Relaxed structures from a DFT study of these cases:
- HfCl4 adsorbed on bare Cu(110)
- the reaction HfCl4 → HfCl3* + Cl* on bare Cu(110)

They can include metastable forms and reference structures, such as a clean host or a free molecule. Learned potentials proposed many of the starting structures, and made any amorphous part.

A slab (Cl4Cu72Hf), relaxed in r2SCAN+rVV10 with the first 24 atoms held:
77
Lattice="10.07 0 0 0 10.6809 0 0 0 25" pbc="T T F"
Cu 1.259 1.78 6
Cu 3.776 1.78 6
Cu 6.294 1.78 6
Cu 8.811 1.78 6
Cu 1.259 5.34 6
Cu 3.776 5.34 6
Cu 6.294 5.34 6
Cu 8.811 5.34 6
Cu 1.259 8.901 6
Cu 3.776 8.901 6
Cu 6.294 8.901 6
Cu 8.811 8.901 6
Cu 0 0 7.259
Cu 2.518 0 7.259
Cu 5.035 0 7.259
Cu 7.552 0 7.259
Cu 0 3.56 7.259
Cu 2.518 3.56 7.259
Cu 5.035 3.56 7.259
Cu 7.552 3.56 7.259
Cu 0 7.121 7.259
Cu 2.518 7.121 7.259
Cu 5.035 7.121 7.259
Cu 7.552 7.121 7.259
Cu 1.257 1.771 8.506
Cu 3.776 1.766 8.514
Cu 6.295 1.77 8.507
Cu 8.812 1.767 8.498
Cu 1.258 5.35 8.506
Cu 3.776 5.354 8.515
Cu 6.294 5.35 8.505
Cu 8.811 5.354 8.498
Cu 1.251 8.9 8.517
Cu 3.775 8.902 8.519
Cu 6.3 8.901 8.516
Cu 8.81 8.901 8.547
Cu 0.003 3.562 9.728
Cu 2.531 3.56 9.731
Cu 5.022 3.559 9.731
Cu 7.549 3.56 9.728
Cu 2.513 7.127 9.767
Cu 5.038 7.127 9.767
Cu 7.554 7.129 9.794
Cu 10.067 7.129 9.793
Cu 2.511 10.676 9.768
Cu 5.039 10.675 9.768
Cu 7.555 10.673 9.794
Cu 10.067 10.671 9.794
Cu 1.276 1.807 11.022
Cu 6.276 1.807 11.024
Cu 8.811 1.803 11.016
Cu 1.278 5.313 11.022
Cu 6.277 5.314 11.022
Cu 8.81 5.319 11.016
Cu 3.777 1.793 11.059
Cu 3.776 5.326 11.059
Cu 1.261 8.9 11.064
Cu 3.776 8.901 11.084
Cu 6.292 8.9 11.062
Cu 8.811 8.898 11.199
Cu 2.535 0.026 12.207
Cu 5.018 0.024 12.207
Cu 0.033 0.084 12.238
Cu 7.52 0.084 12.238
Cu 0.005 3.562 12.175
Cu 2.52 3.559 12.201
Cu 5.032 3.562 12.203
Cu 7.548 3.56 12.175
Cu 0.036 7.034 12.239
Cu 7.519 7.036 12.24
Cu 2.536 7.094 12.206
Cu 5.018 7.094 12.204
Hf 8.812 8.9 13.926
Cl 0.45 7.223 14.521
Cl 7.108 7.222 14.524
Cl 0.444 10.584 14.521
Cl 7.111 10.585 14.521

A slab (Cl4Cu72Hf), relaxed in r2SCAN+rVV10 with the first 24 atoms held:
77
Lattice="10.07 0 0 0 10.6809 0 0 0 25" pbc="T T F"
Cu 1.259 1.78 6
Cu 3.776 1.78 6
Cu 6.294 1.78 6
Cu 8.811 1.78 6
Cu 1.259 5.34 6
Cu 3.776 5.34 6
Cu 6.294 5.34 6
Cu 8.811 5.34 6
Cu 1.259 8.901 6
Cu 3.776 8.901 6
Cu 6.294 8.901 6
Cu 8.811 8.901 6
Cu 0 0 7.259
Cu 2.518 0 7.259
Cu 5.035 0 7.259
Cu 7.552 0 7.259
Cu 0 3.56 7.259
Cu 2.518 3.56 7.259
Cu 5.035 3.56 7.259
Cu 7.552 3.56 7.259
Cu 0 7.121 7.259
Cu 2.518 7.121 7.259
Cu 5.035 7.121 7.259
Cu 7.552 7.121 7.259
Cu 1.259 1.774 8.523
Cu 3.768 1.788 8.508
Cu 6.304 1.788 8.51
Cu 8.81 1.775 8.524
Cu 1.256 5.341 8.521
Cu 3.777 5.34 8.514
Cu 6.294 5.342 8.516
Cu 8.813 5.341 8.522
Cu 1.262 8.906 8.511
Cu 3.777 8.895 8.519
Cu 6.293 8.894 8.517
Cu 8.808 8.906 8.51
Cu 5.035 0.018 9.684
Cu 0.001 0.003 9.769
Cu 2.526 0.001 9.819
Cu 7.543 -0.001 9.817
Cu 10.068 3.548 9.767
Cu 2.505 3.567 9.758
Cu 5.038 3.56 9.76
Cu 7.564 3.569 9.761
Cu 0 7.118 9.759
Cu 2.521 7.117 9.769
Cu 5.033 7.105 9.806
Cu 7.551 7.118 9.772
Cu 3.752 1.809 11.044
Cu 8.812 8.902 11.042
Cu 1.265 1.762 11.094
Cu 6.322 1.805 11.05
Cu 8.803 1.758 11.1
Cu 1.253 5.33 11.077
Cu 3.775 5.327 11.068
Cu 6.296 5.335 11.077
Cu 8.814 5.335 11.081
Cu 1.264 8.902 11.05
Cu 3.787 8.887 11.061
Cu 6.279 8.883 11.051
Cu 5.037 0.065 12.046
Cu 5.036 3.546 12.212
Cu 10.069 3.547 12.213
Cu 2.511 3.566 12.218
Cu 7.559 3.567 12.221
Cu 0.002 7.123 12.198
Cu 2.497 7.1 12.206
Cu 7.572 7.114 12.215
Cu 0.001 10.666 12.2
Cu 5.031 7.095 12.294
Cu 7.514 10.65 12.343
Cu 2.556 10.663 12.343
Hf 5.022 9.791 14.347
Cl 7.503 9.568 14.433
Cl 2.545 9.803 14.511
Cl 4.92 7.345 14.582
Cl 5.14 0.882 15.846

A slab (Cl4Cu72Hf), relaxed in r2SCAN+rVV10 with the first 24 atoms held:
77
Lattice="10.07 0 0 0 10.6809 0 0 0 25" pbc="T T F"
Cu 1.259 1.78 6
Cu 3.776 1.78 6
Cu 6.294 1.78 6
Cu 8.811 1.78 6
Cu 1.259 5.34 6
Cu 3.776 5.34 6
Cu 6.294 5.34 6
Cu 8.811 5.34 6
Cu 1.259 8.901 6
Cu 3.776 8.901 6
Cu 6.294 8.901 6
Cu 8.811 8.901 6
Cu 0 0 7.259
Cu 2.518 0 7.259
Cu 5.035 0 7.259
Cu 7.552 0 7.259
Cu 0 3.56 7.259
Cu 2.518 3.56 7.259
Cu 5.035 3.56 7.259
Cu 7.552 3.56 7.259
Cu 0 7.121 7.259
Cu 2.518 7.121 7.259
Cu 5.035 7.121 7.259
Cu 7.552 7.121 7.259
Cu 1.258 1.768 8.499
Cu 3.775 1.773 8.504
Cu 6.294 1.767 8.515
Cu 8.813 1.772 8.508
Cu 3.775 5.348 8.504
Cu 8.812 5.349 8.507
Cu 1.257 5.353 8.499
Cu 6.295 5.353 8.514
Cu 1.258 8.901 8.545
Cu 3.769 8.901 8.515
Cu 6.294 8.901 8.519
Cu 8.818 8.901 8.517
Cu 2.519 3.561 9.733
Cu 5.05 3.56 9.736
Cu 7.54 3.56 9.738
Cu 10.065 3.561 9.735
Cu 0.002 7.128 9.799
Cu 2.515 7.126 9.792
Cu 5.03 7.125 9.771
Cu 7.557 7.126 9.772
Cu 0.002 10.673 9.799
Cu 2.515 10.676 9.792
Cu 5.03 10.677 9.772
Cu 7.558 10.676 9.771
Cu 1.257 1.802 11.022
Cu 3.795 1.81 11.024
Cu 8.795 1.804 11.033
Cu 1.257 5.32 11.023
Cu 3.795 5.311 11.024
Cu 8.795 5.317 11.032
Cu 6.294 1.791 11.066
Cu 6.294 5.329 11.065
Cu 3.779 8.901 11.061
Cu 6.292 8.901 11.086
Cu 8.809 8.9 11.069
Cu 1.263 8.9 11.198
Cu 5.05 0.023 12.215
Cu 7.535 0.022 12.21
Cu 2.553 0.086 12.233
Cu 2.521 3.56 12.181
Cu 5.04 3.56 12.207
Cu 7.55 3.561 12.208
Cu 10.066 3.561 12.184
Cu 2.555 7.034 12.234
Cu 5.051 7.097 12.212
Cu 7.533 7.098 12.212
Cu 10.039 0.076 12.252
Cu 10.04 7.044 12.252
Hf 1.308 8.901 13.925
Cl 3.034 7.225 14.5
Cl 9.685 7.217 14.542
Cl 3.029 10.583 14.503
Cl 9.682 10.581 14.542

A slab (Cl4Cu72Hf), relaxed in r2SCAN+rVV10 with the first 24 atoms held:
77
Lattice="10.07 0 0 0 10.6809 0 0 0 25" pbc="T T F"
Cu 1.259 1.78 6
Cu 3.776 1.78 6
Cu 6.294 1.78 6
Cu 8.811 1.78 6
Cu 1.259 5.34 6
Cu 3.776 5.34 6
Cu 6.294 5.34 6
Cu 8.811 5.34 6
Cu 1.259 8.901 6
Cu 3.776 8.901 6
Cu 6.294 8.901 6
Cu 8.811 8.901 6
Cu 0 0 7.259
Cu 2.518 0 7.259
Cu 5.035 0 7.259
Cu 7.552 0 7.259
Cu 0 3.56 7.259
Cu 2.518 3.56 7.259
Cu 5.035 3.56 7.259
Cu 7.552 3.56 7.259
Cu 0 7.121 7.259
Cu 2.518 7.121 7.259
Cu 5.035 7.121 7.259
Cu 7.552 7.121 7.259
Cu 1.259 1.793 8.514
Cu 3.777 1.788 8.506
Cu 6.294 1.792 8.499
Cu 8.81 1.788 8.506
Cu 1.259 5.341 8.518
Cu 3.783 5.34 8.515
Cu 6.294 5.34 8.546
Cu 8.804 5.34 8.516
Cu 1.258 8.888 8.514
Cu 3.777 8.893 8.506
Cu 6.294 8.889 8.499
Cu 8.81 8.893 8.506
Cu 0.013 0 9.737
Cu 2.503 0 9.737
Cu 5.032 0 9.735
Cu 7.556 0 9.735
Cu 2.522 3.564 9.771
Cu 5.037 3.566 9.795
Cu 7.55 3.567 9.798
Cu 10.065 3.565 9.77
Cu 2.522 7.117 9.77
Cu 5.037 7.115 9.795
Cu 7.55 7.114 9.797
Cu 10.064 7.116 9.77
Cu 3.758 1.753 11.028
Cu 6.294 1.76 11.023
Cu 8.828 1.754 11.03
Cu 3.759 8.928 11.028
Cu 6.294 8.922 11.024
Cu 8.827 8.927 11.029
Cu 1.258 1.768 11.066
Cu 1.258 5.341 11.084
Cu 3.773 5.341 11.062
Cu 8.813 5.34 11.066
Cu 1.258 8.912 11.065
Cu 6.293 5.34 11.199
Cu 0.003 -0.001 12.208
Cu 2.513 -0.001 12.207
Cu 5.03 0.001 12.183
Cu 7.556 0 12.184
Cu 0.017 3.538 12.21
Cu 2.5 3.539 12.212
Cu 4.999 3.479 12.241
Cu 7.586 3.48 12.247
Cu 0.016 7.144 12.211
Cu 2.5 7.143 12.212
Cu 5.001 7.2 12.241
Cu 7.585 7.2 12.245
Hf 6.281 5.342 13.928
Cl 4.569 3.661 14.517
Cl 7.984 3.659 14.53
Cl 4.575 7.024 14.521
Cl 7.987 7.022 14.528

A slab (Cl4Cu72Hf), relaxed in r2SCAN+rVV10 with the first 24 atoms held:
77
Lattice="10.07 0 0 0 10.6809 0 0 0 25" pbc="T T F"
Cu 1.259 1.78 6
Cu 3.776 1.78 6
Cu 6.294 1.78 6
Cu 8.811 1.78 6
Cu 1.259 5.34 6
Cu 3.776 5.34 6
Cu 6.294 5.34 6
Cu 8.811 5.34 6
Cu 1.259 8.901 6
Cu 3.776 8.901 6
Cu 6.294 8.901 6
Cu 8.811 8.901 6
Cu 0 0 7.259
Cu 2.518 0 7.259
Cu 5.035 0 7.259
Cu 7.552 0 7.259
Cu 0 3.56 7.259
Cu 2.518 3.56 7.259
Cu 5.035 3.56 7.259
Cu 7.552 3.56 7.259
Cu 0 7.121 7.259
Cu 2.518 7.121 7.259
Cu 5.035 7.121 7.259
Cu 7.552 7.121 7.259
Cu 1.252 1.78 8.517
Cu 3.776 1.781 8.518
Cu 6.3 1.78 8.514
Cu 8.812 1.779 8.546
Cu 1.257 5.332 8.507
Cu 3.776 5.327 8.514
Cu 6.295 5.333 8.504
Cu 8.812 5.329 8.499
Cu 1.258 8.909 8.508
Cu 3.775 8.913 8.514
Cu 6.295 8.908 8.504
Cu 8.813 8.913 8.5
Cu 0.004 7.12 9.735
Cu 2.529 7.119 9.738
Cu 5.021 7.121 9.736
Cu 7.551 7.121 9.734
Cu 2.513 0.005 9.77
Cu 5.04 0.004 9.769
Cu 7.555 0.005 9.793
Cu 10.069 0.007 9.799
Cu 2.512 3.556 9.77
Cu 5.041 3.556 9.773
Cu 7.556 3.554 9.792
Cu 10.068 3.553 9.8
Cu 1.274 5.364 11.033
Cu 6.277 5.37 11.025
Cu 8.812 5.361 11.023
Cu 1.275 8.876 11.034
Cu 6.276 8.873 11.025
Cu 8.813 8.881 11.024
Cu 1.261 1.782 11.069
Cu 3.778 1.781 11.086
Cu 6.291 1.778 11.059
Cu 3.777 5.352 11.065
Cu 3.775 8.888 11.064
Cu 8.808 1.779 11.197
Cu 2.537 3.584 12.209
Cu 5.02 3.583 12.215
Cu 7.516 3.643 12.232
Cu 0.004 7.12 12.185
Cu 2.521 7.12 12.208
Cu 5.031 7.122 12.206
Cu 7.549 7.122 12.182
Cu 7.515 10.598 12.239
Cu 2.535 10.658 12.209
Cu 5.017 10.657 12.208
Cu 0.031 3.636 12.252
Cu 0.03 10.606 12.251
Hf 8.772 1.777 13.928
Cl 0.412 0.107 14.536
Cl 7.067 0.09 14.515
Cl 7.031 3.447 14.492
Cl 0.384 3.471 14.544

A slab (Cl4Cu72Hf), relaxed in r2SCAN+rVV10 with the first 24 atoms held:
77
Lattice="10.07 0 0 0 10.6809 0 0 0 25" pbc="T T F"
Cu 1.259 1.78 6
Cu 3.776 1.78 6
Cu 6.294 1.78 6
Cu 8.811 1.78 6
Cu 1.259 5.34 6
Cu 3.776 5.34 6
Cu 6.294 5.34 6
Cu 8.811 5.34 6
Cu 1.259 8.901 6
Cu 3.776 8.901 6
Cu 6.294 8.901 6
Cu 8.811 8.901 6
Cu 0 0 7.259
Cu 2.518 0 7.259
Cu 5.035 0 7.259
Cu 7.552 0 7.259
Cu 0 3.56 7.259
Cu 2.518 3.56 7.259
Cu 5.035 3.56 7.259
Cu 7.552 3.56 7.259
Cu 0 7.121 7.259
Cu 2.518 7.121 7.259
Cu 5.035 7.121 7.259
Cu 7.552 7.121 7.259
Cu 1.258 1.787 8.504
Cu 3.777 1.793 8.515
Cu 6.295 1.788 8.508
Cu 8.81 1.792 8.499
Cu 1.252 5.34 8.514
Cu 3.777 5.341 8.518
Cu 6.301 5.34 8.517
Cu 8.811 5.34 8.545
Cu 1.258 8.894 8.505
Cu 3.777 8.888 8.515
Cu 6.295 8.892 8.508
Cu 8.81 8.889 8.499
Cu 0.002 0 9.734
Cu 2.532 0 9.736
Cu 5.023 0 9.739
Cu 7.548 0 9.736
Cu 2.512 3.564 9.77
Cu 5.04 3.565 9.771
Cu 7.555 3.568 9.8
Cu 10.067 3.565 9.792
Cu 2.512 7.117 9.771
Cu 5.041 7.116 9.771
Cu 7.555 7.113 9.8
Cu 10.068 7.116 9.791
Cu 1.277 1.751 11.025
Cu 6.278 1.757 11.033
Cu 8.809 1.76 11.024
Cu 1.276 8.93 11.025
Cu 6.278 8.924 11.033
Cu 8.81 8.922 11.024
Cu 3.777 1.769 11.066
Cu 1.261 5.339 11.059
Cu 3.775 5.34 11.084
Cu 6.291 5.34 11.068
Cu 3.776 8.912 11.066
Cu 8.815 5.34 11.197
Cu 0.003 0.001 12.182
Cu 2.522 0.001 12.207
Cu 5.032 0 12.208
Cu 7.548 0 12.185
Cu 0.037 3.475 12.234
Cu 2.534 3.537 12.212
Cu 5.016 3.538 12.213
Cu 2.533 7.142 12.213
Cu 5.015 7.142 12.21
Cu 0.036 7.203 12.232
Cu 7.521 3.485 12.253
Cu 7.52 7.195 12.252
Hf 8.86 5.339 13.928
Cl 0.515 3.662 14.502
Cl 7.168 3.654 14.545
Cl 0.51 7.021 14.502
Cl 7.164 7.02 14.542

A slab (Cl4Cu72Hf), relaxed in r2SCAN+rVV10 with the first 24 atoms held:
77
Lattice="10.07 0 0 0 10.6809 0 0 0 25" pbc="T T F"
Cu 1.259 1.78 6
Cu 3.776 1.78 6
Cu 6.294 1.78 6
Cu 8.811 1.78 6
Cu 1.259 5.34 6
Cu 3.776 5.34 6
Cu 6.294 5.34 6
Cu 8.811 5.34 6
Cu 1.259 8.901 6
Cu 3.776 8.901 6
Cu 6.294 8.901 6
Cu 8.811 8.901 6
Cu 0 0 7.259
Cu 2.518 0 7.259
Cu 5.035 0 7.259
Cu 7.552 0 7.259
Cu 0 3.56 7.259
Cu 2.518 3.56 7.259
Cu 5.035 3.56 7.259
Cu 7.552 3.56 7.259
Cu 0 7.121 7.259
Cu 2.518 7.121 7.259
Cu 5.035 7.121 7.259
Cu 7.552 7.121 7.259
Cu 1.259 1.788 8.543
Cu 3.772 1.776 8.517
Cu 6.294 1.772 8.514
Cu 8.816 1.776 8.516
Cu 1.259 5.331 8.508
Cu 3.777 5.334 8.509
Cu 6.294 5.328 8.52
Cu 8.81 5.334 8.509
Cu 1.259 8.901 8.511
Cu 3.777 8.908 8.51
Cu 6.294 8.917 8.506
Cu 8.81 8.908 8.51
Cu 2.523 7.119 9.742
Cu 5.043 7.129 9.744
Cu 7.545 7.128 9.745
Cu 10.065 7.119 9.743
Cu 5.03 0 9.804
Cu 7.558 0 9.804
Cu 5.025 3.549 9.772
Cu 7.562 3.549 9.771
Cu 2.519 3.554 9.796
Cu 10.068 3.554 9.797
Cu 0.006 10.679 9.752
Cu 2.511 10.679 9.752
Cu 1.258 5.352 11.049
Cu 3.788 5.367 11.033
Cu 8.8 5.366 11.035
Cu 1.259 8.865 11.03
Cu 6.294 8.901 11.04
Cu 3.771 1.759 11.081
Cu 6.294 1.772 11.051
Cu 8.817 1.759 11.079
Cu 6.294 5.358 11.065
Cu 3.78 8.899 11.054
Cu 8.808 8.9 11.055
Cu 1.259 1.803 11.152
Cu 5.054 3.585 12.194
Cu 7.534 3.584 12.193
Cu 2.522 7.119 12.198
Cu 5.036 7.127 12.2
Cu 7.552 7.127 12.2
Cu 10.066 7.119 12.198
Cu 0.026 10.635 12.206
Cu 2.493 10.634 12.206
Cu 2.554 3.636 12.252
Cu 10.034 3.634 12.254
Cu 4.996 10.658 12.316
Cu 7.592 10.659 12.315
Hf 1.269 1.722 13.946
Cl 6.294 0.119 14.139
Cl 9.484 3.146 14.517
Cl 3.119 3.158 14.51
Cl 1.282 0.027 15.528
